Relaxed structures: I4/mmm In(101) on Pnma ScAlO3(110)

9 cells of In(101) on 2 of ScAlO3(110), with [010] along [001]; the film is strained by +2.7% and −0.7% in the plane and −1.5% along its normal. The learned potential PET-MAD placed the film on the substrate, for up to three pairs of terminations. DFT then relaxed up to 6 Å on each side of the interface, with the rest of the substrate held and the rest of the film rigid, and the same atoms of each slab alone.

The interface (Al36In45O108Sc36), relaxed in r2SCAN+rVV10:
225
Lattice="-9.8511 0 0 -4.9255 -8.8816 0 0 0 46.08" pbc="T T F"
O -7.629 -0.035 6.984
O -2.704 -0.035 6.984
Sc -12.119 -7.002 7.168
Sc -7.193 -7.002 7.168
O -10.145 -7.087 7.329
O -5.219 -7.087 7.329
O -11.508 -4.954 7.601
O -6.582 -4.954 7.601
Al -9.939 -5.512 8.323
Al -5.014 -5.512 8.323
Al -7.407 -1.048 8.353
Al -2.482 -1.048 8.353
O -13.228 -6.512 8.818
O -8.303 -6.512 8.818
O -9.25 -3.971 8.957
O -4.324 -3.971 8.957
Sc -9.705 -8.192 9.052
Sc -4.78 -8.192 9.052
O -6.554 -2.36 9.16
O -1.628 -2.36 9.16
O -8.952 -1.224 9.222
O -4.027 -1.224 9.222
O -11.67 -8.603 9.443
O -6.744 -8.603 9.443
Sc -7.328 -4.299 9.377
Sc -2.403 -4.299 9.377
O -10.742 -6.172 9.823
O -5.816 -6.172 9.823
Al -9.879 -2.611 10.131
Al -4.953 -2.611 10.131
Al -12.295 -7.021 10.405
Al -7.369 -7.021 10.405
O -13.784 -7.998 10.911
O -8.858 -7.998 10.911
Sc -7.499 -0.962 11.115
Sc -2.574 -0.962 11.115
O -7.977 -5.427 11.162
O -3.052 -5.427 11.162
O -10.803 -3.867 11.268
O -5.878 -3.867 11.268
O -8.378 -2.811 11.351
O -3.452 -2.811 11.351
O -10.45 -1.26 11.506
O -5.524 -1.26 11.506
Sc -9.942 -5.729 11.692
Sc -5.017 -5.729 11.692
O -11.359 -7.601 11.884
O -6.433 -7.601 11.884
Al -9.854 -8.556 12.413
Al -4.928 -8.556 12.413
Al -7.391 -4.093 12.357
Al -2.465 -4.093 12.357
O -8.329 -0.615 12.967
O -3.404 -0.615 12.967
Sc -9.747 -2.439 13.16
Sc -4.822 -2.439 13.16
O -9.266 -6.962 13.274
O -4.34 -6.962 13.274
O -11.373 -5.395 13.433
O -6.447 -5.395 13.433
O -8.91 -4.353 13.478
O -3.984 -4.353 13.478
O -6.803 -2.786 13.637
O -1.878 -2.786 13.637
Sc -12.21 -7.309 13.751
Sc -7.285 -7.309 13.751
O -5.867 -0.251 13.944
O -0.941 -0.251 13.944
Al -9.851 -5.642 14.512
Al -4.926 -5.642 14.512
Al -7.388 -1.201 14.512
Al -2.463 -1.201 14.512
O -8.91 -2.151 15.079
O -3.984 -2.151 15.079
Sc -7.492 -3.975 15.273
Sc -2.567 -3.975 15.273
O -12.899 -8.498 15.386
O -7.973 -8.498 15.386
O -10.792 -6.931 15.545
O -5.867 -6.931 15.545
O -8.329 -5.889 15.591
O -3.404 -5.889 15.591
O -10.436 -4.322 15.75
O -5.511 -4.322 15.75
Sc -9.955 -8.845 15.863
Sc -5.029 -8.845 15.863
O -6.447 -1.787 16.056
O -1.522 -1.787 16.056
Al -12.314 -7.178 16.624
Al -7.388 -7.178 16.624
Al -9.851 -2.737 16.624
Al -4.926 -2.737 16.624
O -8.329 -3.687 17.192
O -3.404 -3.687 17.192
Sc -9.747 -5.511 17.385
Sc -4.822 -5.511 17.385
O -9.266 -1.153 17.498
O -4.34 -1.153 17.498
O -11.373 -8.467 17.657
O -6.447 -8.467 17.657
O -13.836 -7.425 17.703
O -8.91 -7.425 17.703
O -11.729 -5.858 17.862
O -6.803 -5.858 17.862
Sc -7.284 -1.5 17.975
Sc -2.359 -1.5 17.975
O -10.792 -3.323 18.169
O -5.867 -3.323 18.169
Al -9.851 -8.714 18.736
Al -4.926 -8.714 18.736
Al -7.388 -4.273 18.736
Al -2.463 -4.273 18.736
O -8.91 -5.224 19.304
O -3.985 -5.224 19.304
Sc -12.418 -7.047 19.497
Sc -7.492 -7.047 19.497
O -7.973 -2.689 19.611
O -3.048 -2.689 19.611
O -5.867 -1.121 19.77
O -0.941 -1.121 19.77
O -8.329 -0.08 19.815
O -3.404 -0.08 19.815
O -10.436 -7.394 19.974
O -5.511 -7.394 19.974
Sc -9.955 -3.036 20.088
Sc -5.029 -3.036 20.088
O -11.373 -4.859 20.281
O -6.447 -4.859 20.281
Al -4.925 -5.803 20.838
Al -9.85 -5.802 20.854
Al -7.384 -1.385 20.877
Al -2.465 -1.376 20.866
O -13.265 -6.757 21.383
O -8.338 -6.755 21.377
Sc -9.752 -8.622 21.558
Sc -4.833 -8.619 21.564
O -9.253 -4.201 21.721
O -4.342 -4.232 21.747
O -6.421 -2.682 21.901
O -1.484 -2.634 21.896
O -3.986 -1.624 21.944
O -8.889 -1.605 21.979
Sc -7.301 -4.551 22.138
O -6.796 -0.057 22.072
O -1.871 -0.035 22.079
Sc -12.198 -4.511 22.167
O -5.922 -6.383 22.347
O -10.81 -6.38 22.379
Al -12.31 -7.345 22.861
Al -7.421 -7.332 22.9
Al -9.817 -2.865 23.105
Al -4.925 -2.905 23.103
O -8.919 -8.274 23.432
O -13.871 -8.198 23.443
Sc -2.501 -1.229 23.74
O -8.095 -5.765 23.8
O -12.897 -5.726 23.819
Sc -7.471 -1.2 23.799
O -10.748 -4.212 23.958
O -3.303 -3.146 24.007
O -5.845 -4.302 24.053
O -8.224 -3.133 24.087
Sc -4.986 -6.172 24.163
Sc -10.083 -6.165 24.34
O -5.565 -1.572 24.264
O -10.438 -1.486 24.253
O -11.402 -7.946 24.426
O -6.453 -7.841 24.515
Al -7.409 -4.477 24.896
Al -12.236 -4.353 24.941
Al -4.864 -0.042 24.875
Al -14.724 -8.819 24.954
O -3.309 -0.708 25.584
O -8.246 -0.614 25.663
O -9.544 -7.438 25.921
O -4.436 -7.173 25.863
O -11.579 -5.575 26.05
Sc -12.366 -7.471 26.198
Sc -7.598 -7.542 26.249
O -7.31 -5.485 26.308
In -3.155 -2.151 27.256
In -8.478 -1.865 27.541
In -10.776 -4.034 27.708
In -5.745 -2.985 28.315
In -4.849 -6.066 28.459
In -8.079 -5.128 28.477
In -0.984 -0.162 28.46
In -12.195 -8.206 29.12
In -9.017 -8.121 29.074
In -11.855 -4.061 30.474
In -3.048 -1.202 31.134
In -9.697 -0.983 31.102
In -6.923 -6.793 31.243
In -5.11 -3.921 31.158
In -6.357 -1.127 31.217
In -8.498 -3.773 31.281
In -13.529 -6.71 31.374
In -10.249 -6.585 31.365
In -13.564 -8.555 33.844
In -10.28 -8.555 33.844
In -6.996 -8.555 33.844
In -11.922 -5.594 33.844
In -8.638 -5.594 33.844
In -5.354 -5.594 33.844
In -10.28 -2.634 33.844
In -6.996 -2.634 33.844
In -3.712 -2.634 33.844
In -11.918 -7.53 36.429
In -8.634 -7.53 36.429
In -5.351 -7.53 36.429
In -10.276 -4.569 36.429
In -6.993 -4.569 36.429
In -3.709 -4.569 36.429
In -8.634 -1.609 36.429
In -5.351 -1.609 36.429
In -2.067 -1.609 36.429
In -10.272 -6.513 39.113
In -6.988 -6.513 39.113
In -3.705 -6.513 39.113
In -8.63 -3.552 39.113
In -5.346 -3.552 39.113
In -2.063 -3.552 39.113
In -6.988 -0.592 39.113
In -3.705 -0.592 39.113
In -0.421 -0.592 39.113

The strained slab of I4/mmm In(101) alone (In45), relaxed in r2SCAN+rVV10:
45
Lattice="-9.8511 0 0 -4.9255 -8.8816 0 0 0 24" pbc="T T F"
In -12.386 -8.134 6.701
In -9.104 -8.134 6.7
In -5.819 -8.135 6.701
In -10.758 -5.171 6.699
In -7.475 -5.175 6.701
In -4.191 -5.174 6.698
In -9.102 -2.211 6.702
In -5.819 -2.214 6.701
In -2.536 -2.212 6.7
In -10.499 -6.954 9.39
In -7.216 -6.957 9.39
In -3.932 -6.955 9.391
In -8.865 -3.995 9.392
In -5.581 -3.996 9.391
In -2.298 -3.994 9.391
In -7.215 -1.034 9.392
In -3.933 -1.035 9.391
In -0.648 -1.035 9.392
In -13.938 -8.817 11.992
In -10.654 -8.817 11.992
In -7.37 -8.817 11.992
In -12.296 -5.857 11.992
In -9.012 -5.857 11.992
In -5.729 -5.857 11.992
In -10.654 -2.896 11.992
In -7.37 -2.896 11.992
In -4.087 -2.896 11.992
In -12.292 -7.792 14.577
In -9.009 -7.792 14.577
In -5.725 -7.792 14.577
In -10.651 -4.832 14.577
In -7.367 -4.832 14.577
In -4.083 -4.832 14.577
In -9.009 -1.871 14.577
In -5.725 -1.871 14.577
In -2.441 -1.871 14.577
In -10.646 -6.776 17.261
In -7.362 -6.776 17.261
In -4.079 -6.776 17.261
In -9.004 -3.815 17.261
In -5.721 -3.815 17.261
In -2.437 -3.815 17.261
In -7.362 -0.855 17.261
In -4.079 -0.855 17.261
In -0.795 -0.855 17.261

The interface (Al36In45O108Sc36), relaxed in r2SCAN+rVV10:
225
Lattice="-9.8511 0 0 -4.9255 -8.8816 0 0 0 46.08" pbc="T T F"
O -7.998 -2.053 6.992
O -3.072 -2.053 6.992
O -5.65 -0.618 7.435
O -0.724 -0.618 7.435
Sc -9.768 -2.487 7.485
Sc -4.843 -2.487 7.485
O -10.907 -4.448 7.582
O -5.982 -4.448 7.582
Al -7.2 -1.124 8.244
Al -2.274 -1.124 8.244
Al -9.748 -5.389 8.477
Al -4.823 -5.389 8.477
O -13.495 -6.671 8.588
O -8.569 -6.671 8.588
Sc -9.816 -8.366 8.963
Sc -4.891 -8.366 8.963
O -9.031 -3.86 9.094
O -4.105 -3.86 9.094
O -6.333 -2.343 9.303
O -1.407 -2.343 9.303
O -11.799 -8.571 9.436
O -6.874 -8.571 9.436
Sc -12.01 -4.211 9.4
Sc -7.085 -4.211 9.4
O -8.812 -1.266 9.358
O -3.886 -1.266 9.358
O -10.881 -6.083 9.693
O -5.956 -6.083 9.693
Al -12.416 -7.014 10.257
Al -7.49 -7.014 10.257
Al -9.761 -2.579 10.368
Al -4.835 -2.579 10.368
O -13.892 -7.948 10.901
O -8.966 -7.948 10.901
O -8.021 -5.417 11.096
O -3.095 -5.417 11.096
Sc -7.483 -0.877 11.121
Sc -2.558 -0.877 11.121
O -10.764 -3.908 11.313
O -5.838 -3.908 11.313
O -8.318 -2.777 11.475
O -3.392 -2.777 11.475
O -10.434 -1.257 11.568
O -5.509 -1.257 11.568
Sc -9.978 -5.824 11.684
Sc -5.052 -5.824 11.684
O -11.407 -7.599 11.859
O -6.481 -7.599 11.859
Al -9.86 -8.554 12.437
Al -4.935 -8.554 12.437
Al -7.398 -4.112 12.393
Al -2.472 -4.112 12.393
O -8.329 -0.615 12.997
O -3.404 -0.615 12.997
Sc -9.747 -2.439 13.191
Sc -4.822 -2.439 13.191
O -9.266 -6.962 13.304
O -4.34 -6.962 13.304
O -11.373 -5.395 13.463
O -6.447 -5.395 13.463
O -8.91 -4.353 13.509
O -3.984 -4.353 13.509
O -6.803 -2.786 13.668
O -1.878 -2.786 13.668
Sc -12.21 -7.309 13.781
Sc -7.285 -7.309 13.781
O -5.867 -0.251 13.974
O -0.941 -0.251 13.974
Al -9.851 -5.642 14.542
Al -4.926 -5.642 14.542
Al -7.388 -1.201 14.542
Al -2.463 -1.201 14.542
O -8.91 -2.151 15.11
O -3.984 -2.151 15.11
Sc -7.492 -3.975 15.303
Sc -2.567 -3.975 15.303
O -12.899 -8.498 15.416
O -7.973 -8.498 15.416
O -10.792 -6.931 15.575
O -5.867 -6.931 15.575
O -8.329 -5.889 15.621
O -3.404 -5.889 15.621
O -10.436 -4.322 15.78
O -5.511 -4.322 15.78
Sc -9.955 -8.845 15.893
Sc -5.029 -8.845 15.893
O -6.447 -1.787 16.087
O -1.522 -1.787 16.087
Al -12.314 -7.178 16.654
Al -7.388 -7.178 16.654
Al -9.851 -2.737 16.654
Al -4.926 -2.737 16.654
O -8.329 -3.687 17.222
O -3.404 -3.687 17.222
Sc -9.747 -5.511 17.415
Sc -4.822 -5.511 17.415
O -9.266 -1.153 17.529
O -4.34 -1.153 17.529
O -11.373 -8.467 17.688
O -6.447 -8.467 17.688
O -13.836 -7.425 17.733
O -8.91 -7.425 17.733
O -11.729 -5.858 17.892
O -6.803 -5.858 17.892
Sc -7.284 -1.5 18.006
Sc -2.359 -1.5 18.006
O -10.792 -3.323 18.199
O -5.867 -3.323 18.199
Al -9.851 -8.714 18.767
Al -4.926 -8.714 18.767
Al -7.388 -4.273 18.767
Al -2.463 -4.273 18.767
O -8.91 -5.224 19.334
O -3.985 -5.224 19.334
Sc -12.418 -7.047 19.528
Sc -7.492 -7.047 19.528
O -7.973 -2.689 19.641
O -3.048 -2.689 19.641
O -5.867 -1.121 19.8
O -0.941 -1.121 19.8
O -8.329 -0.08 19.846
O -3.404 -0.08 19.846
O -10.436 -7.394 20.005
O -5.511 -7.394 20.005
Sc -9.955 -3.036 20.118
Sc -5.029 -3.036 20.118
O -11.373 -4.859 20.311
O -6.447 -4.859 20.311
Al -9.841 -5.805 20.877
Al -4.914 -5.806 20.88
Al -7.389 -1.36 20.906
Al -2.464 -1.369 20.9
O -8.3 -6.759 21.437
O -13.223 -6.762 21.456
Sc -9.739 -8.553 21.615
Sc -4.819 -8.519 21.669
O -9.266 -4.215 21.746
O -4.342 -4.215 21.746
O -6.467 -2.681 21.867
O -1.538 -2.681 21.871
O -8.946 -1.564 21.999
O -4.03 -1.579 21.976
O -1.86 -0.074 22.142
Sc -12.217 -4.604 22.18
Sc -7.281 -4.6 22.186
O -6.774 -0.057 22.216
O -10.751 -6.406 22.406
O -5.806 -6.427 22.407
Al -7.313 -7.359 23.01
Al -9.936 -2.905 22.98
Al -4.998 -2.898 22.972
Al -12.227 -7.341 23.071
O -8.873 -8.294 23.56
O -13.765 -8.254 23.681
O -7.931 -5.809 23.836
Sc -7.698 -1.253 23.826
O -12.859 -5.776 23.864
O -10.911 -4.222 23.931
Sc -2.627 -1.186 23.856
O -5.959 -4.245 23.951
O -8.418 -3.153 24.018
O -3.498 -3.061 24.036
Sc -9.911 -6.01 24.343
O -10.554 -1.614 24.299
O -5.754 -1.636 24.293
Sc -4.965 -6.099 24.397
O -6.37 -7.875 24.524
O -11.14 -7.698 24.703
Al -5.023 -0.091 24.833
Al -7.568 -4.423 25
Al -2.647 -4.341 25.007
Al -0.084 -0.017 25.095
O -8.576 -1.074 25.718
O -3.761 -0.942 25.711
O -9.123 -4.871 25.854
O -4.172 -4.792 25.876
Sc -9.815 -2.966 25.918
Sc -4.987 -2.974 25.878
O -11.679 -3.481 26.305
O -6.778 -3.666 26.373
In -4.913 -7.091 27.497
In -2.337 -0.393 27.473
In -7.548 -0.423 27.661
In -11.726 -6.296 28.254
In -6.868 -4.82 28.336
In -2.345 -3.233 28.466
In -8.907 -7.22 28.786
In -5.225 -2.065 28.868
In -9.211 -2.579 29.034
In -13.929 -7.428 30.392
In -10.87 -7.264 31.188
In -7.02 -7.2 31.182
In -8.764 -4.542 31.208
In -12.154 -4.428 31.231
In -5.42 -4.291 31.162
In -7.385 -1.292 31.223
In -0.875 -1.213 31.23
In -3.983 -1.009 31.252
In -12.323 -6.106 33.767
In -9.04 -6.106 33.767
In -5.756 -6.106 33.767
In -10.682 -3.146 33.767
In -7.398 -3.146 33.767
In -4.114 -3.146 33.767
In -9.04 -0.185 33.767
In -5.756 -0.185 33.767
In -2.472 -0.185 33.767
In -12.32 -8.042 36.353
In -9.036 -8.042 36.353
In -5.753 -8.042 36.353
In -10.678 -5.081 36.353
In -7.394 -5.081 36.353
In -4.111 -5.081 36.353
In -9.036 -2.121 36.353
In -5.753 -2.121 36.353
In -2.469 -2.121 36.353
In -10.674 -7.025 39.037
In -7.39 -7.025 39.037
In -4.106 -7.025 39.037
In -9.032 -4.064 39.037
In -5.748 -4.064 39.037
In -2.464 -4.064 39.037
In -7.39 -1.104 39.037
In -4.106 -1.104 39.037
In -0.823 -1.104 39.037
